Relaxed point defects in CuGaO2 (R-3m)

Each is one defect in a periodic cell, named by the atoms that it adds and removes. Nearby atoms may have rearranged, and its site needn't be the most stable one. Unless it was free, the lattice is the bulk crystal's, which may come from another functional.

O in place of one Cu atom (Cu19Ga20O41, charge -3), loosely relaxed in r2SCAN:
80
Lattice="0 10.2744 0 7.4149 4.281 -5.7162 -7.4149 4.281 -5.7162" pbc="T T T"
Ga -1.412 7.745 -9.608
O 0.181 8.663 -9.557
O -1.478 11.148 -9.568
O 1.5 11.146 -9.552
O 0.021 13.692 -9.553
O -1.45 16.085 -9.561
O 1.493 16.258 -9.586
Ga 2.985 10.275 -8.574
Ga -1.466 12.843 -8.577
Ga 1.495 12.837 -8.556
Ga 2.963 15.43 -8.621
Ga 1.464 7.719 -8.525
Ga 0.002 10.245 -8.518
Ga -2.943 10.271 -8.486
Ga -2.947 15.434 -8.506
Ga 0.01 15.423 -8.484
O 4.379 14.6 -7.652
O -3.006 6.822 -7.564
O 2.985 6.859 -7.569
O 4.474 9.418 -7.574
O 2.997 11.988 -7.553
O 1.507 14.535 -7.557
O 0.097 6.801 -7.542
O -4.482 9.442 -7.52
O -1.476 9.509 -7.538
O 1.552 9.453 -7.514
O -2.96 12.014 -7.544
O 0.021 11.995 -7.545
O -4.435 14.541 -7.538
O -1.472 14.51 -7.515
Cu 4.198 4.436 -5.77
Cu 5.956 11.694 -5.769
Cu -4.384 4.272 -5.692
Cu 1.586 4.297 -5.696
Cu 3.011 6.772 -5.701
Cu -5.913 6.903 -5.683
Cu -2.974 6.859 -5.744
Cu 0.047 6.861 -5.731
Cu 5.897 6.9 -5.695
Cu -4.507 9.395 -5.696
Cu -1.483 9.403 -5.722
Cu 1.567 9.426 -5.688
Cu 4.534 9.477 -5.706
Cu 7.356 9.479 -5.704
Cu -5.931 11.921 -5.71
Cu -2.93 12.039 -5.703
Cu 0.017 12.029 -5.701
Cu 2.99 11.99 -5.695
O 5.831 13.641 -5.679
Cu -1.473 14.503 -5.688
O -1.468 4.273 -3.854
O -2.978 6.846 -3.896
O 0.039 6.858 -3.888
O -4.461 9.397 -3.87
O -1.493 9.404 -3.875
O 1.522 9.399 -3.861
O -2.928 12.014 -3.869
O 0.004 12.027 -3.864
O -4.415 4.28 -3.848
O 1.489 4.275 -3.837
O 4.309 4.394 -3.844
O 2.987 6.864 -3.833
O 4.457 9.42 -3.839
O 2.956 11.978 -3.842
Ga -1.464 5.986 -2.914
Ga 1.495 6 -2.867
Ga 2.978 8.565 -2.85
Ga -2.958 3.422 -2.835
Ga 0.019 3.424 -2.834
Ga 2.999 3.422 -2.788
Ga -2.948 8.568 -2.84
Ga 0.002 8.596 -2.799
Ga -1.45 11.107 -2.789
Ga 1.477 11.121 -2.826
O 0.01 5.137 -1.858
O -1.475 7.618 -1.936
O 0.041 10.294 -1.917
O -1.474 2.583 -1.827
O 1.482 2.579 -1.815
O 1.49 7.699 -1.839

O in place of one Cu atom (Cu19Ga20O41, charge -2, atomic moments summing to 1 μB), loosely relaxed in r2SCAN:
80
Lattice="0 10.2744 0 7.4149 4.281 -5.7162 -7.4149 4.281 -5.7162" pbc="T T T"
Cu 0.001 13.72 -11.419
O 0.09 8.609 -9.576
O 1.502 11.127 -9.569
O -1.48 11.154 -9.568
O 0.048 13.664 -9.557
O -1.393 15.999 -9.576
O 1.516 16.241 -9.583
Ga -1.512 7.676 -9.319
Ga 1.446 7.714 -8.567
Ga -0.007 10.222 -8.551
Ga 2.986 10.27 -8.594
Ga -1.452 12.837 -8.571
Ga 1.508 12.813 -8.555
Ga 2.985 15.424 -8.608
Ga -2.956 10.307 -8.472
Ga -2.937 15.413 -8.544
Ga 0.043 15.39 -8.483
O -2.892 6.888 -7.688
O 0.055 6.804 -7.574
O 2.977 6.859 -7.561
O 4.477 9.434 -7.577
O -1.49 9.477 -7.556
O 3.011 11.975 -7.56
O 4.416 14.605 -7.614
O 1.54 9.435 -7.539
O -4.492 9.451 -7.516
O -2.963 12.029 -7.539
O 0.029 11.973 -7.548
O -1.466 14.501 -7.516
O 1.529 14.524 -7.541
O -4.418 14.567 -7.544
Cu -2.881 6.911 -5.813
Cu 6.028 11.68 -5.753
Cu -4.367 4.276 -5.7
Cu 1.523 4.277 -5.695
Cu 4.254 4.52 -5.744
Cu 2.995 6.842 -5.703
Cu -5.887 6.907 -5.694
Cu 0.015 6.881 -5.75
Cu 5.896 6.916 -5.693
Cu -4.489 9.402 -5.688
Cu -1.485 9.395 -5.731
Cu 1.548 9.445 -5.703
Cu 4.49 9.441 -5.717
Cu -5.899 11.914 -5.709
Cu -2.935 12.042 -5.697
Cu 0.031 12.009 -5.701
Cu 2.985 11.967 -5.7
Cu -1.48 14.497 -5.689
O 5.528 13.458 -5.477
O -4.42 4.273 -3.858
O -1.47 4.279 -3.854
O 4.273 4.481 -3.852
O -2.963 6.851 -3.933
O 0.037 6.873 -3.898
O -4.441 9.399 -3.855
O -1.49 9.413 -3.879
O 1.519 9.423 -3.865
O 4.463 9.408 -3.858
O -2.922 12.011 -3.86
O 0.011 12.033 -3.858
O 1.474 4.293 -3.848
O 2.97 6.89 -3.843
O 2.961 11.985 -3.846
Ga -1.463 6.003 -2.931
Ga 1.491 6.017 -2.867
Ga 2.976 8.582 -2.852
Ga -2.959 3.426 -2.835
Ga 0.015 3.436 -2.831
Ga 2.984 3.445 -2.825
Ga -2.938 8.566 -2.841
Ga 0.01 8.609 -2.816
Ga -1.44 11.12 -2.804
Ga 1.475 11.132 -2.814
O 0.005 5.155 -1.851
O -1.458 7.638 -1.914
O 0.027 10.293 -1.891
O -1.471 2.595 -1.822
O 1.503 2.596 -1.821
O 1.494 7.716 -1.838

O in place of one Ga atom (Cu20Ga19O41, charge +1), loosely relaxed in r2SCAN:
80
Lattice="0 10.2744 0 7.4149 4.281 -5.7162 -7.4149 4.281 -5.7162" pbc="T T T"
Cu -0.004 8.781 -11.387
O 0.016 8.571 -9.561
O -1.466 11.121 -9.6
O 1.493 11.125 -9.572
O -0.002 13.688 -9.59
O -1.475 16.261 -9.638
O 1.492 16.273 -9.551
Ga -1.488 7.689 -8.604
Ga -2.974 10.269 -8.603
Ga -1.494 12.839 -8.588
Ga 1.493 12.844 -8.562
Ga -2.983 15.386 -8.602
Ga -0.009 15.402 -8.6
Ga 1.493 7.719 -8.544
Ga 0.013 10.28 -8.549
Ga 2.985 10.294 -8.549
Ga 2.976 15.416 -8.548
O -2.95 6.822 -7.584
O -0.009 6.838 -7.587
O -4.413 9.367 -7.571
O -1.489 9.411 -7.601
O 4.476 9.453 -7.568
O -2.924 11.975 -7.565
O 0.006 11.993 -7.559
O 3.005 12.01 -7.568
O -1.487 14.559 -7.578
O 4.439 14.561 -7.563
O 2.968 6.868 -7.543
O 1.482 9.424 -7.511
O -4.454 14.544 -7.54
O 1.472 14.561 -7.549
Cu 0.008 6.63 -5.76
Cu -1.682 9.55 -5.792
Cu 6.008 12.042 -5.782
Cu -4.448 4.3 -5.698
Cu -1.474 4.3 -5.727
Cu 1.47 4.279 -5.701
Cu -5.934 6.821 -5.709
Cu -2.956 6.826 -5.735
Cu 5.948 6.847 -5.731
Cu 2.979 6.869 -5.705
Cu -4.449 9.413 -5.725
Cu 4.441 9.417 -5.719
Cu 7.403 9.398 -5.718
Cu -2.967 11.986 -5.716
Cu 0.017 11.999 -5.714
Cu 2.987 11.988 -5.719
Cu 4.437 14.533 -5.729
Cu 1.432 9.377 -5.649
Cu -5.726 11.852 -5.644
O 0.04 6.638 -3.987
O -1.72 9.595 -4.031
O 1.498 4.25 -3.86
O -1.488 4.272 -3.882
O 4.452 4.26 -3.891
O 2.976 6.838 -3.873
O -2.951 6.859 -3.89
O -4.497 9.429 -3.876
O 4.424 9.395 -3.872
O -3 12.029 -3.868
O 0.004 11.987 -3.877
O 2.949 11.953 -3.871
O -4.457 4.305 -3.849
O 1.457 9.382 -3.823
Ga -2.958 3.445 -2.859
Ga 0.005 3.418 -2.856
Ga 2.962 3.394 -2.862
Ga -1.435 6.03 -2.899
Ga -2.918 8.595 -2.928
Ga -1.473 11.113 -2.879
Ga 1.476 6.006 -2.838
O -0.046 8.532 -2.814
Ga 2.905 8.538 -2.814
Ga 1.438 11.068 -2.831
O -1.495 2.593 -1.857
O -1.437 7.751 -1.898
O 1.493 2.562 -1.838
O -0.003 5.13 -1.84
O 1.723 7.525 -1.69
O -0.042 10.478 -1.727

O in place of one Ga atom (Cu20Ga19O41, charge -1), relaxed in r2SCAN:
80
Lattice="0 10.2744 0 7.4149 4.281 -5.7162 -7.4149 4.281 -5.7162" pbc="T T T"
O -0.006 8.578 -9.598
O -1.485 11.145 -9.628
O 1.474 11.142 -9.63
O -0.01 13.633 -9.603
O -1.549 16.321 -9.607
O 1.552 16.33 -9.604
Ga -0.003 15.432 -8.726
Ga -1.498 7.733 -8.576
Ga 1.487 7.734 -8.57
Ga -2.991 10.297 -8.598
Ga -0.005 10.297 -8.611
Ga 2.984 10.299 -8.597
Ga -1.503 12.855 -8.578
Ga 1.487 12.853 -8.585
Ga -2.997 15.425 -8.587
Ga 2.989 15.426 -8.582
O -2.974 6.876 -7.578
O -0.007 6.851 -7.618
O 2.964 6.874 -7.573
O -4.444 9.415 -7.589
O -1.485 9.447 -7.597
O 1.476 9.447 -7.6
O 4.432 9.409 -7.596
O -2.941 12.001 -7.585
O -0.006 11.99 -7.587
O 2.922 12.006 -7.59
O -4.427 14.58 -7.564
O -1.466 14.592 -7.617
O 1.455 14.593 -7.62
O 4.422 14.578 -7.567
Cu -1.47 4.33 -5.762
Cu 1.456 4.345 -5.762
Cu -0.013 6.743 -5.757
Cu -5.967 6.879 -5.765
Cu 5.959 6.902 -5.763
Cu -1.553 9.502 -5.753
Cu 1.539 9.5 -5.757
Cu -2.989 6.85 -5.744
Cu 2.967 6.863 -5.74
Cu -4.407 9.402 -5.741
Cu 4.404 9.402 -5.745
O -7.394 11.159 -5.721
Cu -5.759 12.03 -5.746
Cu -3 11.993 -5.736
Cu 0.006 11.967 -5.747
Cu 2.969 11.983 -5.74
Cu 5.778 12.007 -5.746
Cu -4.448 14.55 -5.734
Cu 4.448 14.557 -5.736
O -0.005 6.686 -3.955
O -1.648 9.534 -3.969
O 1.646 9.538 -3.975
O -4.467 4.299 -3.895
O -1.512 4.287 -3.918
O 1.504 4.291 -3.915
O 4.458 4.3 -3.896
O 2.99 6.848 -3.911
O -2.995 6.854 -3.919
O -4.484 9.433 -3.893
O 4.476 9.432 -3.893
O -2.982 12.02 -3.891
O -0.004 12.008 -3.919
O 2.978 12.02 -3.893
Ga -2.955 3.443 -2.89
Ga -0.004 3.426 -2.944
Ga 2.946 3.444 -2.895
Ga -1.443 6.08 -2.885
Ga 1.429 6.088 -2.876
Ga -2.902 8.592 -2.923
Ga 2.893 8.591 -2.929
Ga -1.434 11.064 -2.875
Ga 1.429 11.063 -2.875
O -1.497 2.591 -1.887
O 1.487 2.596 -1.891
O -0.014 5.067 -1.886
O -1.732 7.63 -1.81
O 1.69 7.663 -1.82
O -0.004 10.471 -1.785
Cu -0.002 0.16 -0.002
Cu -0.026 5.005 -0.035

O in place of one Ga atom (Cu20Ga19O41, charge -3), loosely relaxed in r2SCAN:
80
Lattice="0 10.2744 0 7.4149 4.281 -5.7162 -7.4149 4.281 -5.7162" pbc="T T T"
O -0.002 8.556 -9.559
O -1.479 11.125 -9.614
O 1.453 11.114 -9.622
O 0.001 13.716 -9.586
O -1.457 16.286 -9.492
O 1.488 16.26 -9.539
Ga 1.483 7.702 -8.562
Ga -2.995 10.297 -8.584
Ga -0.012 10.276 -8.594
Ga 2.952 10.263 -8.594
Ga -1.488 12.849 -8.608
Ga 1.472 12.834 -8.606
Ga -2.98 15.416 -8.612
Ga 2.989 15.397 -8.57
Ga -1.488 7.727 -8.536
Ga 0.012 15.414 -8.519
O 2.962 6.837 -7.571
O -2.972 6.859 -7.593
O -4.431 9.399 -7.596
O -1.486 9.44 -7.572
O 1.47 9.421 -7.582
O 4.397 9.352 -7.613
O -2.894 12.001 -7.598
O -0.003 11.987 -7.6
O 2.896 11.976 -7.613
O 1.485 14.541 -7.556
O 4.433 14.534 -7.569
O -4.399 14.587 -7.577
O -1.478 14.552 -7.572
O 0.013 6.871 -7.533
Cu -5.942 6.821 -5.76
Cu -3.045 6.814 -5.766
Cu 5.932 6.836 -5.751
Cu 4.425 9.356 -5.759
Cu 2.893 11.994 -5.758
Cu 1.481 4.28 -5.707
Cu -7.391 4.38 -5.702
Cu 0.003 6.828 -5.691
Cu 2.989 6.844 -5.733
Cu -4.467 9.441 -5.75
Cu 7.4 9.442 -5.726
Cu -1.525 9.461 -5.723
Cu 1.542 9.465 -5.732
Cu -5.783 11.953 -5.678
Cu -2.972 11.977 -5.739
Cu -0.002 12.007 -5.749
Cu -4.452 14.55 -5.738
Cu -1.499 14.518 -5.733
Cu 4.472 14.558 -5.729
Cu 6.478 12.213 -5.501
O -1.508 4.239 -3.895
O -4.481 4.255 -3.888
O 1.481 4.302 -3.87
O 4.475 4.293 -3.882
O -0.035 6.704 -3.903
O -3.045 6.807 -3.944
O 2.987 6.847 -3.906
O -4.502 9.423 -3.893
O 4.489 9.43 -3.904
O -1.625 9.477 -3.925
O 1.648 9.516 -3.941
O -2.979 11.974 -3.877
O 0.001 12.018 -3.917
O 2.989 12.026 -3.906
Ga -1.48 5.981 -2.953
Ga -2.954 8.57 -2.97
Ga -2.966 3.389 -2.888
Ga 0.006 3.415 -2.863
Ga 2.955 3.45 -2.897
Ga 2.906 8.581 -2.89
Ga -1.412 11.035 -2.86
Ga 1.46 11.078 -2.891
Ga 1.415 6.108 -2.839
O -1.506 2.578 -1.879
O 1.52 2.605 -1.888
O -0.032 5.116 -1.85
O -1.955 7.442 -1.792
O 0.049 10.59 -1.77
O 1.824 7.588 -1.747
O -0.606 8.038 -1.525

O in place of one Ga atom (Cu20Ga19O41, charge -5), loosely relaxed in r2SCAN:
80
Lattice="0 10.2744 0 7.4149 4.281 -5.7162 -7.4149 4.281 -5.7162" pbc="T T T"
O -0.009 15.424 -11.086
O -0.003 8.57 -9.589
O -1.496 11.104 -9.6
O 1.484 11.105 -9.602
O -0.005 13.46 -9.578
O -1.696 16.398 -9.576
O 1.688 16.397 -9.579
Ga -0.005 15.423 -9.144
Ga 1.497 7.72 -8.55
Ga -2.999 10.295 -8.59
Ga -0.005 10.279 -8.614
Ga 2.989 10.295 -8.593
Ga -1.496 12.843 -8.555
Ga 1.486 12.842 -8.556
Ga -2.999 15.428 -8.567
Ga 2.99 15.428 -8.563
Ga -1.505 7.72 -8.55
O -0.003 6.831 -7.669
O -1.459 14.587 -7.659
O 1.447 14.589 -7.662
O -4.467 9.424 -7.603
O -1.488 9.433 -7.587
O 1.481 9.433 -7.589
O 4.454 9.421 -7.602
O -0.004 11.938 -7.55
O -2.934 11.993 -7.592
O 2.927 11.994 -7.596
O -4.43 14.585 -7.568
O 4.423 14.584 -7.567
O -3.017 6.897 -7.548
O 3.004 6.896 -7.546
Cu -0.007 6.699 -5.82
Cu -6.014 6.929 -5.752
Cu 1.547 9.515 -5.751
Cu -5.712 12.053 -5.755
Cu 5.692 12.053 -5.755
Cu -1.445 14.605 -5.801
Cu 1.427 14.607 -5.803
Cu -3.04 6.86 -5.733
Cu 3.035 6.874 -5.731
Cu 6.001 6.926 -5.75
Cu -4.482 9.449 -5.743
Cu 4.478 9.445 -5.743
Cu -1.551 9.511 -5.75
Cu -3.052 12.009 -5.727
Cu -0.007 11.952 -5.725
Cu 3.045 12.01 -5.73
Cu -4.476 14.47 -5.722
Cu 4.473 14.486 -5.721
O -0.007 6.683 -4.012
O -1.643 9.55 -3.966
O 1.634 9.553 -3.967
O -4.449 4.313 -3.869
O -1.514 4.295 -3.942
O 1.5 4.295 -3.944
O 4.441 4.314 -3.867
O -3.007 6.848 -3.92
O 2.995 6.85 -3.917
O -4.477 9.423 -3.884
O 4.466 9.421 -3.884
O -2.946 12.021 -3.862
O -0.005 12.026 -3.904
O 2.936 12.022 -3.865
Ga -2.942 3.448 -2.896
Ga -0.006 3.453 -2.935
Ga 2.931 3.45 -2.899
Ga -1.429 6.11 -2.889
Ga 1.417 6.113 -2.889
Ga -2.894 8.593 -2.924
Ga 2.885 8.595 -2.922
Ga -1.439 11.079 -2.868
Ga 1.431 11.081 -2.869
O -1.486 2.608 -1.894
O 1.476 2.611 -1.895
O -0.004 5.098 -1.926
O -1.696 7.662 -1.862
O 1.682 7.667 -1.862
O -0.003 10.48 -1.796
Cu -0.001 0.088 -0.004
Cu -0.007 4.938 -0.048

O in place of one Ga atom (Cu20Ga19O41, charge -2, atomic moments summing to 1 μB), loosely relaxed in r2SCAN:
80
Lattice="0 10.2744 0 7.4149 4.281 -5.7162 -7.4149 4.281 -5.7162" pbc="T T T"
O 0.041 15.478 -11.389
O -0.006 8.571 -9.599
O -1.485 11.142 -9.622
O 1.468 11.139 -9.626
O -0.014 13.626 -9.597
O -1.569 16.32 -9.594
O 1.572 16.333 -9.592
Ga -0.003 15.432 -8.754
Ga -1.5 7.728 -8.576
Ga 1.489 7.732 -8.567
Ga -2.993 10.297 -8.594
Ga -0.007 10.29 -8.612
Ga 2.981 10.299 -8.597
Ga -1.502 12.855 -8.574
Ga 1.486 12.853 -8.584
Ga -2.997 15.426 -8.581
Ga 2.992 15.422 -8.575
O -0.005 6.847 -7.624
O -2.981 6.88 -7.579
O 2.971 6.876 -7.57
O -4.447 9.413 -7.594
O -1.487 9.442 -7.602
O 1.475 9.445 -7.602
O 4.431 9.408 -7.597
O -2.935 12.001 -7.585
O -0.005 11.984 -7.587
O 2.921 12.004 -7.594
O -4.427 14.582 -7.565
O -1.464 14.591 -7.618
O 1.453 14.591 -7.622
O 4.423 14.576 -7.566
Cu -1.462 4.335 -5.764
Cu 1.45 4.339 -5.764
Cu -0.007 6.752 -5.763
Cu -5.971 6.88 -5.764
Cu 5.958 6.893 -5.761
Cu -1.546 9.492 -5.757
Cu 1.536 9.498 -5.757
Cu -2.998 6.857 -5.747
Cu 2.974 6.87 -5.739
Cu -4.412 9.402 -5.743
Cu 4.407 9.402 -5.745
Cu -5.726 12.03 -5.74
Cu -2.992 11.992 -5.734
Cu 0.001 11.968 -5.747
Cu 2.977 11.994 -5.74
Cu 5.763 11.986 -5.748
Cu -4.449 14.549 -5.733
Cu 4.443 14.55 -5.734
O -0.005 6.694 -3.96
O -1.654 9.537 -3.973
O 1.647 9.541 -3.973
O -4.468 4.298 -3.892
O -1.515 4.288 -3.918
O 1.5 4.294 -3.915
O 4.455 4.301 -3.893
O -3.008 6.848 -3.924
O 2.993 6.85 -3.912
O -4.488 9.432 -3.892
O 4.476 9.431 -3.891
O -2.981 12.02 -3.887
O -0.006 12.012 -3.918
O 2.971 12.022 -3.889
Ga -2.953 3.442 -2.891
Ga -0.007 3.43 -2.94
Ga 2.941 3.445 -2.896
Ga -1.444 6.087 -2.892
Ga 1.426 6.096 -2.877
Ga -2.9 8.587 -2.929
Ga 2.893 8.592 -2.931
Ga -1.433 11.06 -2.877
Ga 1.428 11.066 -2.878
O -1.495 2.593 -1.889
O 1.484 2.597 -1.892
O -0.015 5.076 -1.894
O -1.732 7.629 -1.826
O 1.712 7.657 -1.821
O -0.001 10.469 -1.792
Cu -0.003 0.132 -0.006
Cu -0.036 5.029 -0.039

O in place of one Ga atom (Cu20Ga19O41, charge -4, atomic moments summing to 1 μB), loosely relaxed in r2SCAN:
80
Lattice="0 10.2744 0 7.4149 4.281 -5.7162 -7.4149 4.281 -5.7162" pbc="T T T"
O 0.013 15.543 -11.118
O -0.004 8.569 -9.592
O -1.494 11.116 -9.6
O 1.479 11.118 -9.603
O -0.012 13.521 -9.593
O -1.692 16.369 -9.587
O 1.69 16.382 -9.584
Ga -0.001 15.44 -9.067
Ga -1.508 7.718 -8.563
Ga 1.498 7.723 -8.555
Ga -2.996 10.295 -8.587
Ga -0.006 10.281 -8.612
Ga 2.985 10.297 -8.588
Ga -1.496 12.849 -8.562
Ga 1.482 12.849 -8.567
Ga -3.007 15.417 -8.563
Ga 2.998 15.418 -8.56
O -0.005 6.819 -7.683
O -1.457 14.592 -7.655
O 1.446 14.594 -7.66
O -3.008 6.888 -7.559
O 2.998 6.888 -7.551
O -4.458 9.416 -7.601
O -1.487 9.428 -7.59
O 1.477 9.433 -7.589
O 4.446 9.415 -7.602
O -2.934 11.995 -7.581
O -0.004 11.953 -7.561
O 2.926 11.999 -7.588
O -4.437 14.576 -7.557
O 4.43 14.574 -7.56
Cu -0.006 6.7 -5.825
Cu -6.003 6.922 -5.752
Cu 5.988 6.927 -5.75
Cu -1.439 14.609 -5.798
Cu 1.423 14.612 -5.799
Cu -3.034 6.865 -5.739
Cu 3.022 6.878 -5.731
Cu -4.453 9.414 -5.743
Cu 4.451 9.415 -5.744
Cu -1.543 9.492 -5.748
Cu 1.537 9.501 -5.747
Cu -5.695 12.034 -5.743
Cu -2.996 11.995 -5.724
Cu -0.002 11.958 -5.732
Cu 2.996 11.995 -5.728
Cu 5.692 12.005 -5.749
Cu -4.461 14.536 -5.72
Cu 4.458 14.542 -5.723
O -0.006 6.686 -4.015
O -1.646 9.543 -3.964
O 1.634 9.545 -3.962
O -4.454 4.31 -3.875
O -1.514 4.29 -3.941
O 1.499 4.293 -3.94
O 4.444 4.309 -3.878
O -3.01 6.847 -3.922
O 2.996 6.848 -3.914
O -4.476 9.421 -3.885
O 4.461 9.417 -3.884
O -2.951 12.016 -3.867
O -0.005 12.022 -3.909
O 2.94 12.017 -3.87
Ga -2.943 3.444 -2.893
Ga -0.007 3.447 -2.932
Ga 2.932 3.447 -2.899
Ga -1.433 6.097 -2.908
Ga 1.417 6.104 -2.897
Ga -2.891 8.584 -2.922
Ga 2.882 8.586 -2.92
Ga -1.433 11.073 -2.87
Ga 1.426 11.076 -2.869
O -1.487 2.601 -1.893
O 1.478 2.606 -1.893
O -0.009 5.101 -1.926
O -1.7 7.636 -1.849
O 1.689 7.648 -1.844
O -0.002 10.471 -1.793
Cu -0.027 4.993 -0.055
Cu -0.002 0.12 -0.002

Cu in place of one O atom (Cu21Ga20O39, charge +1), relaxed in r2SCAN:
80
Lattice="0 10.2744 0 7.4149 4.281 -5.7162 -7.4149 4.281 -5.7162" pbc="T T T"
Cu 0.002 13.703 -11.418
Cu 0.178 17.761 -10.379
O 1.522 11.148 -9.605
O -1.535 11.163 -9.604
O -0.004 13.692 -9.569
O -1.478 16.236 -9.57
O 1.464 16.232 -9.58
Ga -0.004 10.266 -8.707
Ga -2.978 10.277 -8.564
Ga 2.983 10.287 -8.569
Ga -1.491 12.839 -8.553
Ga 1.483 12.836 -8.556
Ga -1.525 7.695 -8.534
Ga -2.993 15.397 -8.54
Ga -0.006 15.371 -8.528
Ga 2.988 15.392 -8.548
Ga 1.552 7.712 -8.422
O -2.974 6.845 -7.553
O 0.001 6.853 -7.553
O -4.445 9.414 -7.556
O -1.437 9.41 -7.62
O 1.447 9.439 -7.588
O 4.446 9.42 -7.551
O -2.973 11.984 -7.553
O -0.002 11.954 -7.598
O 2.973 11.989 -7.559
O 1.491 14.554 -7.551
O 4.469 14.556 -7.563
O 2.995 6.83 -7.537
O -4.475 14.557 -7.547
O -1.493 14.55 -7.545
Cu 7.288 5.07 -5.763
Cu -4.524 4.273 -5.693
Cu -1.478 4.291 -5.702
Cu 1.483 4.287 -5.705
Cu 4.5 4.291 -5.711
Cu 2.979 6.833 -5.691
Cu -5.86 6.907 -5.731
Cu -2.953 6.856 -5.703
Cu -0.017 6.866 -5.693
Cu 5.815 6.979 -5.731
Cu -4.44 9.416 -5.707
Cu -1.414 9.407 -5.746
Cu 4.427 9.431 -5.702
Cu 1.434 9.453 -5.721
Cu -5.798 11.823 -5.726
Cu 5.868 11.93 -5.708
Cu -2.977 11.988 -5.71
Cu -0.003 11.969 -5.746
Cu 2.969 11.977 -5.713
O -1.48 4.3 -3.861
O 1.481 4.295 -3.864
O 4.445 4.278 -3.86
O 2.962 6.849 -3.854
O -2.955 6.852 -3.858
O -4.451 9.419 -3.857
O -1.48 9.416 -3.886
O 1.475 9.417 -3.866
O 4.439 9.425 -3.852
O -2.98 11.99 -3.864
O -0.004 12.014 -3.895
O 2.97 11.984 -3.864
O -4.448 4.278 -3.838
O -0.004 6.868 -3.844
Ga -2.948 3.434 -2.875
Ga 0.001 3.437 -2.868
Ga 2.956 3.428 -2.871
Ga 1.476 5.999 -2.856
Ga -2.955 8.567 -2.864
Ga 2.955 8.565 -2.853
Ga -1.477 11.135 -2.892
Ga 1.469 11.135 -2.876
Ga -1.475 6.003 -2.842
Ga -0.002 8.588 -2.819
O -1.486 2.589 -1.857
O 1.483 2.581 -1.857
O -0.011 10.329 -1.861
O 0.002 5.139 -1.834
O -1.487 7.715 -1.832
O 1.491 7.7 -1.841

Cu in place of one O atom (Cu21Ga20O39, charge -1), loosely relaxed in r2SCAN:
80
Lattice="0 10.2744 0 7.4149 4.281 -5.7162 -7.4149 4.281 -5.7162" pbc="T T T"
Cu 0.007 13.652 -11.401
Cu -0.091 8.133 -10.278
O -1.533 11.128 -9.599
O 1.551 11.174 -9.571
O 0.003 13.674 -9.557
O -1.483 16.184 -9.546
O 1.473 16.219 -9.541
Ga -0.001 10.163 -8.771
Ga -2.976 10.265 -8.557
Ga 2.965 10.258 -8.566
Ga -1.48 12.805 -8.559
Ga 1.453 7.673 -8.488
Ga 1.479 12.809 -8.533
Ga -2.968 15.381 -8.542
Ga -0.004 15.368 -8.535
Ga 2.968 15.384 -8.541
Ga -1.451 7.699 -8.432
O 1.466 9.419 -7.582
O -0.009 11.914 -7.616
O -2.98 11.979 -7.552
O -4.476 14.56 -7.59
O 4.469 14.556 -7.556
O -2.968 6.837 -7.542
O 2.965 6.824 -7.539
O -4.454 9.408 -7.532
O 4.443 9.402 -7.54
O -1.501 9.456 -7.546
O 2.987 11.972 -7.541
O -1.489 14.511 -7.534
O 1.489 14.515 -7.536
O 0.015 6.738 -7.435
Cu 1.49 9.412 -5.753
Cu -0.023 11.965 -5.783
Cu -4.702 4.293 -5.704
Cu -1.486 4.277 -5.692
Cu 1.481 4.29 -5.692
Cu 4.563 4.283 -5.692
Cu -2.978 6.84 -5.687
Cu 2.983 6.824 -5.686
Cu 5.89 6.829 -5.738
Cu -5.733 7.089 -5.72
Cu -4.425 9.392 -5.682
Cu 4.448 9.359 -5.694
Cu -1.53 9.459 -5.724
Cu -2.99 11.982 -5.713
Cu 3.003 11.984 -5.713
Cu 5.982 12.057 -5.668
Cu -6.017 12.15 -5.674
Cu 0.018 6.727 -5.62
O -1.535 9.373 -3.899
O 1.514 9.369 -3.925
O -2.995 11.979 -3.871
O -0.002 12.044 -3.949
O 2.992 11.989 -3.878
O -4.452 4.257 -3.829
O -1.497 4.297 -3.848
O 1.478 4.309 -3.848
O 4.423 4.282 -3.843
O -2.958 6.833 -3.836
O -0.009 6.83 -3.796
O 2.948 6.835 -3.834
O -4.451 9.405 -3.834
O 4.453 9.392 -3.85
Ga 1.489 11.115 -2.991
Ga -2.982 3.417 -2.857
Ga -0.006 3.434 -2.878
Ga 2.97 3.427 -2.873
Ga -0.007 8.562 -2.874
Ga -1.496 11.123 -2.946
Ga -1.493 5.991 -2.803
Ga 1.48 5.998 -2.795
Ga -2.967 8.551 -2.832
Ga 2.96 8.555 -2.841
O -0.014 10.293 -2.09
O -1.488 2.558 -1.887
O 1.483 2.577 -1.887
O -0.008 5.121 -1.812
O -1.481 7.716 -1.812
O 1.47 7.729 -1.824
Cu 0.363 0.946 -0.436
